Relaxed structures: P63/mmc Ta2AlC(0001) on Pm-3m SrZrO3(110)

12 cells of Ta2AlC(0001) on 4 of SrZrO3(110), with [11-20] along [1-10]; the film is strained by +3.9% and −4.6% in the plane and +0.6% along its normal. The learned potential PET-MAD placed the film on the substrate, for up to three pairs of terminations. DFT then relaxed up to 6 Å on each side of the interface, with the rest of the substrate held and the rest of the film rigid, and the same atoms of each slab alone.

The interface (24 Al, 24 C, 84 O, 28 Sr, 48 Ta and 28 Zr atoms), relaxed in r2SCAN+rVV10:
236
Lattice="0 5.8546 0 -16.5593 0 0 0 0 46.08" pbc="T T F"
O -14.485 4.827 6.598
O -10.345 4.827 6.598
O -6.205 4.827 6.598
O -2.065 4.827 6.598
O -16.557 2.68 7.307
O -12.417 2.68 7.307
O -8.277 2.68 7.307
O -4.138 2.68 7.307
Sr -12.418 0.119 7.455
Sr -8.278 0.119 7.455
Sr -4.138 0.119 7.455
Sr 0.002 0.119 7.455
Zr -14.488 3.133 7.51
Zr -10.348 3.133 7.51
Zr -6.208 3.133 7.51
Zr -2.068 3.133 7.51
O -14.488 1.164 8.669
O -10.348 1.164 8.669
O -6.208 1.164 8.669
O -2.068 1.164 8.669
O -14.491 4.005 9.27
O -10.351 4.005 9.27
O -6.211 4.005 9.27
O -2.071 4.005 9.27
Zr -14.489 0.033 10.347
Zr -10.349 0.033 10.347
Zr -6.209 0.033 10.347
Zr -2.07 0.033 10.347
O -12.419 5.761 10.388
O -8.279 5.761 10.388
O -4.139 5.761 10.388
O 0 5.761 10.388
Sr -12.42 3.079 10.553
Sr -8.28 3.079 10.553
Sr -4.14 3.079 10.553
Sr 0 3.079 10.553
O -14.489 1.464 11.863
O -10.35 1.464 11.863
O -6.21 1.464 11.863
O -2.07 1.464 11.863
O -14.489 4.391 11.863
O -10.35 4.391 11.863
O -6.21 4.391 11.863
O -2.07 4.391 11.863
Sr -12.419 0 13.327
Sr -8.28 0 13.327
Sr -4.14 0 13.327
Sr 0 0 13.327
Zr -14.489 2.927 13.327
O -12.419 2.927 13.327
Zr -10.35 2.927 13.327
O -8.28 2.927 13.327
Zr -6.21 2.927 13.327
O -4.14 2.927 13.327
Zr -2.07 2.927 13.327
O 0 2.927 13.327
O -14.489 1.464 14.79
O -10.35 1.464 14.79
O -6.21 1.464 14.79
O -2.07 1.464 14.79
O -14.489 4.391 14.79
O -10.35 4.391 14.79
O -6.21 4.391 14.79
O -2.07 4.391 14.79
Zr -14.489 0 16.254
O -12.419 0 16.254
Zr -10.35 0 16.254
O -8.28 0 16.254
Zr -6.21 0 16.254
O -4.14 0 16.254
Zr -2.07 0 16.254
O 0 0 16.254
Sr -12.419 2.927 16.254
Sr -8.28 2.927 16.254
Sr -4.14 2.927 16.254
Sr 0 2.927 16.254
O -14.489 1.464 17.718
O -10.35 1.464 17.718
O -6.21 1.464 17.718
O -2.07 1.464 17.718
O -14.489 4.391 17.718
O -10.35 4.391 17.718
O -6.21 4.391 17.718
O -2.07 4.391 17.718
Sr -12.419 0 19.181
Sr -8.28 0 19.181
Sr -4.14 0 19.181
Sr 0 0 19.181
Zr -14.489 2.927 19.181
O -12.419 2.927 19.181
Zr -10.35 2.927 19.181
O -8.28 2.927 19.181
Zr -6.21 2.927 19.181
O -4.14 2.927 19.181
Zr -2.07 2.927 19.181
O 0 2.927 19.181
O -14.489 1.464 20.645
O -10.35 1.464 20.645
O -6.21 1.464 20.645
O -2.07 1.464 20.645
O -14.489 4.391 20.645
O -10.35 4.391 20.645
O -6.21 4.391 20.645
O -2.07 4.391 20.645
O -8.28 0.226 21.938
O -16.556 5.718 21.887
Sr -12.466 2.931 21.995
Sr -8.263 2.898 22.012
Sr -4.144 2.912 21.987
Sr -16.542 2.97 22.047
Zr -14.53 0.02 22.116
Zr -2.035 0.019 22.113
Zr -10.322 5.832 22.114
Zr -6.248 5.828 22.122
O -4.14 0.015 22.187
O -12.421 5.792 22.172
O -1.682 1.607 23.434
O -9.91 4.261 23.438
O -14.727 1.594 23.486
O -6.553 4.252 23.461
O -14.672 4.555 23.735
O -1.938 4.553 23.734
O -10.334 1.286 23.766
O -6.288 1.27 23.775
O -4.145 2.982 24.41
O -12.414 3.132 24.41
Sr -8.296 0.012 24.763
Sr -0.017 0.007 24.772
Sr -12.481 5.798 24.799
Sr -4.195 5.789 24.815
Zr -2.115 2.906 25.014
Zr -10.389 2.952 25
Zr -6.194 2.891 25.064
Zr -14.461 2.97 25.086
O -8.29 2.629 25.388
O -0.005 3.173 25.423
O -2.228 0.963 26.151
O -10.444 4.894 26.193
O -14.704 0.989 26.336
O -6.364 4.846 26.305
Ta -8.361 2.176 27.629
Ta -0.085 3.641 27.613
Ta -11.029 0.675 27.765
Ta -5.614 0.71 27.799
Ta -2.812 2.171 27.8
Ta -11.092 3.644 27.806
Ta -13.893 5.104 27.8
Ta -8.339 5.103 27.843
Ta -2.745 5.141 27.772
Ta -0.035 0.714 27.861
Ta -13.815 2.156 27.866
Ta -5.538 3.657 27.862
C -12.869 0.687 29.037
C -7.402 0.717 29.009
C -1.854 0.727 29.043
C -15.654 2.213 29.007
C -10.132 2.165 29.011
C -7.376 3.612 29.001
C -1.853 3.652 29.012
C -15.679 5.099 29.015
C -10.139 5.092 29.047
C -4.591 5.129 29.034
C -4.614 2.155 29.052
C -12.892 3.661 29.054
Ta -14.701 0.723 30.31
Ta -9.187 0.709 30.288
Ta -3.665 0.714 30.306
Ta -11.95 2.173 30.307
Ta -6.439 2.162 30.289
Ta -0.895 2.204 30.286
Ta -9.175 3.615 30.284
Ta -3.672 3.646 30.304
Ta -14.713 3.657 30.294
Ta -11.943 5.106 30.309
Ta -6.421 5.096 30.306
Ta -0.91 5.109 30.29
Al -16.482 0.714 32.528
Al -10.963 0.714 32.528
Al -5.443 0.714 32.528
Al -13.722 2.178 32.528
Al -8.203 2.178 32.528
Al -2.683 2.178 32.528
Al -16.482 3.641 32.528
Al -10.963 3.641 32.528
Al -5.443 3.641 32.528
Al -13.722 5.105 32.528
Al -8.203 5.105 32.528
Al -2.683 5.105 32.528
Ta -14.693 0.715 34.761
Ta -9.173 0.715 34.761
Ta -3.653 0.715 34.761
Ta -11.933 2.179 34.761
Ta -6.413 2.179 34.761
Ta -0.893 2.179 34.761
Ta -14.693 3.643 34.761
Ta -9.173 3.643 34.761
Ta -3.653 3.643 34.761
Ta -11.933 5.106 34.761
Ta -6.413 5.106 34.761
Ta -0.893 5.106 34.761
C -12.868 0.713 36.032
C -7.349 0.713 36.032
C -1.829 0.713 36.032
C -15.628 2.176 36.032
C -10.108 2.176 36.032
C -4.589 2.176 36.032
C -12.868 3.64 36.032
C -7.349 3.64 36.032
C -1.829 3.64 36.032
C -15.628 5.104 36.032
C -10.108 5.104 36.032
C -4.589 5.104 36.032
Ta -11.054 0.713 37.289
Ta -5.534 0.713 37.289
Ta -0.015 0.713 37.289
Ta -13.814 2.177 37.289
Ta -8.294 2.177 37.289
Ta -2.774 2.177 37.289
Ta -11.054 3.64 37.289
Ta -5.534 3.64 37.289
Ta -0.015 3.64 37.289
Ta -13.814 5.104 37.289
Ta -8.294 5.104 37.289
Ta -2.774 5.104 37.289
Al -14.75 0.71 39.52
Al -9.23 0.71 39.52
Al -3.711 0.71 39.52
Al -11.99 2.174 39.52
Al -6.47 2.174 39.52
Al -0.951 2.174 39.52
Al -14.75 3.637 39.52
Al -9.23 3.637 39.52
Al -3.711 3.637 39.52
Al -11.99 5.101 39.52
Al -6.47 5.101 39.52
Al -0.951 5.101 39.52

The strained slab of P63/mmc Ta2AlC(0001) alone (24 Al, 24 C and 48 Ta atoms), relaxed in r2SCAN+rVV10:
96
Lattice="0 5.8546 0 -16.5593 0 0 0 0 25.6" pbc="T T F"
Ta -11.105 0.727 6.981
Ta -5.586 0.727 6.981
Ta -0.066 0.727 6.981
Ta -13.865 2.191 6.981
Ta -8.346 2.191 6.981
Ta -2.826 2.191 6.981
Ta -11.106 3.655 6.981
Ta -5.586 3.655 6.981
Ta -0.066 3.655 6.981
Ta -13.865 5.118 6.981
Ta -8.346 5.118 6.981
Ta -2.826 5.118 6.981
C -12.92 0.727 8.188
C -7.4 0.727 8.188
C -1.881 0.727 8.188
C -15.68 2.191 8.188
C -10.16 2.191 8.188
C -4.64 2.191 8.188
C -12.92 3.655 8.188
C -7.4 3.655 8.188
C -1.881 3.655 8.188
C -15.68 5.118 8.188
C -10.16 5.118 8.188
C -4.64 5.118 8.188
Ta -14.736 0.727 9.452
Ta -9.216 0.727 9.452
Ta -3.696 0.727 9.452
Ta -11.976 2.191 9.452
Ta -6.456 2.191 9.452
Ta -0.936 2.191 9.452
Ta -14.736 3.655 9.452
Ta -9.216 3.655 9.452
Ta -3.696 3.655 9.452
Ta -11.976 5.118 9.452
Ta -6.456 5.118 9.452
Ta -0.936 5.118 9.452
Al -16.508 0.727 11.689
Al -10.988 0.727 11.689
Al -5.469 0.727 11.689
Al -13.748 2.191 11.689
Al -8.228 2.191 11.689
Al -2.709 2.191 11.689
Al -16.508 3.654 11.689
Al -10.988 3.654 11.689
Al -5.469 3.654 11.689
Al -13.748 5.118 11.689
Al -8.228 5.118 11.689
Al -2.709 5.118 11.689
Ta -14.719 0.728 13.922
Ta -9.199 0.728 13.922
Ta -3.679 0.728 13.922
Ta -11.959 2.192 13.922
Ta -6.439 2.192 13.922
Ta -0.919 2.192 13.922
Ta -14.719 3.656 13.922
Ta -9.199 3.656 13.922
Ta -3.679 3.656 13.922
Ta -11.959 5.119 13.922
Ta -6.439 5.119 13.922
Ta -0.919 5.119 13.922
C -12.894 0.726 15.193
C -7.374 0.726 15.193
C -1.855 0.726 15.193
C -15.654 2.189 15.193
C -10.134 2.189 15.193
C -4.615 2.189 15.193
C -12.894 3.653 15.193
C -7.374 3.653 15.193
C -1.855 3.653 15.193
C -15.654 5.117 15.193
C -10.134 5.117 15.193
C -4.615 5.117 15.193
Ta -11.08 0.726 16.45
Ta -5.56 0.726 16.45
Ta -0.04 0.726 16.45
Ta -13.84 2.19 16.45
Ta -8.32 2.19 16.45
Ta -2.8 2.19 16.45
Ta -11.08 3.653 16.45
Ta -5.56 3.653 16.45
Ta -0.04 3.653 16.45
Ta -13.84 5.117 16.45
Ta -8.32 5.117 16.45
Ta -2.8 5.117 16.45
Al -14.776 0.723 18.681
Al -9.256 0.723 18.681
Al -3.736 0.723 18.681
Al -12.016 2.187 18.681
Al -6.496 2.187 18.681
Al -0.976 2.187 18.681
Al -14.776 3.65 18.681
Al -9.256 3.65 18.681
Al -3.736 3.65 18.681
Al -12.016 5.114 18.681
Al -6.496 5.114 18.681
Al -0.976 5.114 18.681

The interface (24 Al, 24 C, 84 O, 28 Sr, 48 Ta and 28 Zr atoms), relaxed in r2SCAN+rVV10:
236
Lattice="0 5.8546 0 -16.5593 0 0 0 0 46.08" pbc="T T F"
O -14.485 4.827 6.517
O -10.345 4.827 6.517
O -6.205 4.827 6.517
O -2.065 4.827 6.517
O -16.557 2.68 7.225
O -12.417 2.68 7.225
O -8.277 2.68 7.225
O -4.138 2.68 7.225
Sr -12.418 0.119 7.373
Sr -8.278 0.119 7.373
Sr -4.138 0.119 7.373
Sr 0.002 0.119 7.373
Zr -14.488 3.133 7.428
Zr -10.348 3.133 7.428
Zr -6.208 3.133 7.428
Zr -2.068 3.133 7.428
O -14.488 1.164 8.587
O -10.348 1.164 8.587
O -6.208 1.164 8.587
O -2.068 1.164 8.587
O -14.491 4.005 9.188
O -10.351 4.005 9.188
O -6.211 4.005 9.188
O -2.071 4.005 9.188
Zr -14.489 0.033 10.265
Zr -10.349 0.033 10.265
Zr -6.209 0.033 10.265
Zr -2.07 0.033 10.265
O -12.419 5.761 10.306
O -8.279 5.761 10.306
O -4.139 5.761 10.306
O 0 5.761 10.306
Sr -12.42 3.079 10.472
Sr -8.28 3.079 10.472
Sr -4.14 3.079 10.472
Sr 0 3.079 10.472
O -14.489 1.464 11.782
O -10.35 1.464 11.782
O -6.21 1.464 11.782
O -2.07 1.464 11.782
O -14.489 4.391 11.782
O -10.35 4.391 11.782
O -6.21 4.391 11.782
O -2.07 4.391 11.782
Sr -12.419 0 13.245
Sr -8.28 0 13.245
Sr -4.14 0 13.245
Sr 0 0 13.245
Zr -14.489 2.927 13.245
O -12.419 2.927 13.245
Zr -10.35 2.927 13.245
O -8.28 2.927 13.245
Zr -6.21 2.927 13.245
O -4.14 2.927 13.245
Zr -2.07 2.927 13.245
O 0 2.927 13.245
O -14.489 1.464 14.709
O -10.35 1.464 14.709
O -6.21 1.464 14.709
O -2.07 1.464 14.709
O -14.489 4.391 14.709
O -10.35 4.391 14.709
O -6.21 4.391 14.709
O -2.07 4.391 14.709
Zr -14.489 0 16.173
O -12.419 0 16.173
Zr -10.35 0 16.173
O -8.28 0 16.173
Zr -6.21 0 16.173
O -4.14 0 16.173
Zr -2.07 0 16.173
O 0 0 16.173
Sr -12.419 2.927 16.173
Sr -8.28 2.927 16.173
Sr -4.14 2.927 16.173
Sr 0 2.927 16.173
O -14.489 1.464 17.636
O -10.35 1.464 17.636
O -6.21 1.464 17.636
O -2.07 1.464 17.636
O -14.489 4.391 17.636
O -10.35 4.391 17.636
O -6.21 4.391 17.636
O -2.07 4.391 17.636
Sr -12.419 0 19.1
Sr -8.28 0 19.1
Sr -4.14 0 19.1
Sr 0 0 19.1
Zr -14.489 2.927 19.1
O -12.419 2.927 19.1
Zr -10.35 2.927 19.1
O -8.28 2.927 19.1
Zr -6.21 2.927 19.1
O -4.14 2.927 19.1
Zr -2.07 2.927 19.1
O 0 2.927 19.1
O -14.489 1.464 20.564
O -10.35 1.464 20.564
O -6.21 1.464 20.564
O -2.07 1.464 20.564
O -14.489 4.391 20.564
O -10.35 4.391 20.564
O -6.21 4.391 20.564
O -2.07 4.391 20.564
Sr -12.378 2.957 21.927
Sr -4.19 2.967 21.947
Sr -0.013 3.054 21.942
Zr -10.34 0.003 22.04
Zr -6.224 0.013 22.04
Sr -8.273 3.028 22.039
O -8.28 5.664 21.976
O -0.002 5.715 21.969
Zr -14.488 5.835 22.025
Zr -2.077 5.841 22.021
O -12.424 0.176 22.061
O -4.139 0.182 22.054
O -14.372 4.05 23.21
O -2.185 4.07 23.204
O -10.531 4.165 23.264
O -6.035 4.205 23.285
O -10.093 1.193 23.731
O -6.45 1.242 23.715
O -14.673 0.981 23.824
O -1.906 1.027 23.804
O -12.403 2.505 24.47
O -4.157 2.567 24.517
O -0.001 3.055 24.629
O -8.281 3.208 24.696
Sr -4.137 0.01 24.77
Zr -14.451 2.814 24.796
Zr -2.112 2.849 24.817
Sr -0.041 5.634 24.827
Sr -8.267 5.716 24.832
Sr -12.429 5.832 24.792
Zr -10.394 2.936 24.883
Zr -6.181 2.971 24.911
O -10.626 4.681 26.031
O -5.927 4.766 26.025
O -13.984 4.229 26.148
O -2.441 4.415 26.073
Al -14.191 0.993 27.77
Al -2.735 1.153 27.79
Al -11.121 2.077 27.781
Al -5.705 2.124 27.816
Al -2.746 4.003 27.779
Al -10.917 4.983 27.768
Al -5.788 5.101 27.778
Al -8.34 0.894 27.928
Al -0.151 2.26 27.865
Al -13.856 3.927 27.88
Al -8.281 3.705 27.978
Al -16.548 5.248 28.019
Ta -12.142 0.796 29.995
Ta -3.849 2.369 30.031
Ta -12.101 3.73 29.998
Ta -3.844 5.298 29.957
Ta -6.599 0.832 30.099
Ta -1.077 0.865 30.107
Ta -14.89 2.337 30.083
Ta -9.357 2.296 30.099
Ta -6.59 3.757 30.084
Ta -1.082 3.786 30.072
Ta -9.357 5.228 30.077
Ta -14.858 5.265 30.105
C -10.33 0.831 31.307
C -15.823 0.866 31.348
C -4.77 0.873 31.297
C -13.056 2.29 31.289
C -7.545 2.302 31.346
C -2.046 2.334 31.319
C -15.83 3.795 31.342
C -10.318 3.763 31.318
C -4.773 3.813 31.301
C -13.045 5.214 31.31
C -7.548 5.225 31.344
C -2.051 5.254 31.305
Ta -14.001 0.848 32.589
Ta -8.497 0.841 32.601
Ta -2.983 0.866 32.574
Ta -11.263 2.295 32.571
Ta -5.723 2.322 32.587
Ta -0.218 2.328 32.599
Ta -13.999 3.769 32.582
Ta -8.495 3.769 32.6
Ta -2.983 3.8 32.571
Ta -11.259 5.226 32.572
Ta -5.72 5.251 32.582
Ta -0.217 5.251 32.599
Al -12.237 0.851 34.813
Al -6.717 0.851 34.813
Al -1.197 0.851 34.813
Al -14.997 2.315 34.813
Al -9.477 2.315 34.813
Al -3.957 2.315 34.813
Al -12.237 3.779 34.813
Al -6.717 3.779 34.813
Al -1.197 3.779 34.813
Al -14.997 5.242 34.813
Al -9.477 5.242 34.813
Al -3.957 5.242 34.813
Ta -14.025 0.851 37.023
Ta -8.505 0.851 37.023
Ta -2.985 0.851 37.023
Ta -11.265 2.315 37.023
Ta -5.745 2.315 37.023
Ta -0.226 2.315 37.023
Ta -14.025 3.779 37.023
Ta -8.505 3.779 37.023
Ta -2.985 3.779 37.023
Ta -11.265 5.242 37.023
Ta -5.745 5.242 37.023
Ta -0.226 5.242 37.023
C -15.839 0.851 38.295
C -10.32 0.851 38.295
C -4.8 0.851 38.295
C -13.08 2.315 38.295
C -7.56 2.315 38.295
C -2.04 2.315 38.295
C -15.839 3.778 38.295
C -10.32 3.778 38.295
C -4.8 3.778 38.295
C -13.08 5.242 38.295
C -7.56 5.242 38.295
C -2.04 5.242 38.295
Ta -12.155 0.851 39.581
Ta -6.635 0.851 39.581
Ta -1.115 0.851 39.581
Ta -14.915 2.315 39.581
Ta -9.395 2.315 39.581
Ta -3.875 2.315 39.581
Ta -12.155 3.779 39.581
Ta -6.635 3.779 39.581
Ta -1.115 3.779 39.581
Ta -14.915 5.242 39.581
Ta -9.395 5.242 39.581
Ta -3.875 5.242 39.581

The strained slab of P63/mmc Ta2AlC(0001) alone (24 Al, 24 C and 48 Ta atoms), relaxed in r2SCAN+rVV10:
96
Lattice="0 5.8546 0 -16.5593 0 0 0 0 25.6" pbc="T T F"
Al -13.917 0.85 6.915
Al -8.398 0.85 6.915
Al -2.877 0.851 6.915
Al -11.157 2.314 6.915
Al -5.637 2.314 6.915
Al -0.118 2.314 6.915
Al -13.917 3.779 6.915
Al -8.396 3.778 6.915
Al -2.877 3.778 6.915
Al -11.157 5.242 6.915
Al -5.637 5.242 6.915
Al -0.117 5.242 6.916
Ta -12.117 0.852 9.16
Ta -6.597 0.852 9.16
Ta -1.077 0.852 9.16
Ta -14.876 2.316 9.16
Ta -9.357 2.316 9.16
Ta -3.837 2.316 9.16
Ta -12.117 3.779 9.16
Ta -6.597 3.779 9.16
Ta -1.077 3.779 9.16
Ta -14.876 5.243 9.16
Ta -9.357 5.243 9.16
Ta -3.837 5.243 9.16
C -15.828 0.852 10.416
C -10.309 0.852 10.416
C -4.789 0.852 10.416
C -13.068 2.316 10.416
C -7.549 2.316 10.416
C -2.029 2.316 10.416
C -15.828 3.779 10.416
C -10.309 3.779 10.416
C -4.789 3.779 10.416
C -13.068 5.243 10.416
C -7.549 5.243 10.416
C -2.029 5.243 10.416
Ta -14.012 0.852 11.683
Ta -8.492 0.852 11.683
Ta -2.973 0.852 11.683
Ta -11.252 2.316 11.683
Ta -5.732 2.316 11.683
Ta -0.213 2.316 11.683
Ta -14.012 3.779 11.683
Ta -8.492 3.779 11.683
Ta -2.973 3.779 11.683
Ta -11.252 5.243 11.683
Ta -5.732 5.243 11.683
Ta -0.213 5.243 11.683
Al -12.227 0.852 13.91
Al -6.708 0.852 13.91
Al -1.188 0.852 13.91
Al -14.987 2.315 13.91
Al -9.468 2.315 13.91
Al -3.948 2.315 13.91
Al -12.227 3.779 13.91
Al -6.708 3.779 13.91
Al -1.188 3.779 13.91
Al -14.987 5.243 13.91
Al -9.468 5.243 13.91
Al -3.948 5.243 13.91
Ta -14.015 0.852 16.12
Ta -8.496 0.852 16.12
Ta -2.976 0.852 16.12
Ta -11.255 2.315 16.12
Ta -5.736 2.315 16.12
Ta -0.216 2.315 16.12
Ta -14.015 3.779 16.12
Ta -8.496 3.779 16.12
Ta -2.976 3.779 16.12
Ta -11.255 5.243 16.12
Ta -5.736 5.243 16.12
Ta -0.216 5.243 16.12
C -15.83 0.851 17.392
C -10.31 0.851 17.392
C -4.79 0.851 17.392
C -13.07 2.315 17.392
C -7.55 2.315 17.392
C -2.03 2.315 17.392
C -15.83 3.779 17.392
C -10.31 3.779 17.392
C -4.79 3.779 17.392
C -13.07 5.242 17.392
C -7.55 5.242 17.392
C -2.03 5.242 17.392
Ta -12.146 0.852 18.678
Ta -6.626 0.852 18.678
Ta -1.106 0.852 18.678
Ta -14.905 2.315 18.678
Ta -9.386 2.315 18.678
Ta -3.866 2.315 18.678
Ta -12.146 3.779 18.678
Ta -6.626 3.779 18.678
Ta -1.106 3.779 18.678
Ta -14.905 5.243 18.678
Ta -9.386 5.243 18.678
Ta -3.866 5.243 18.678
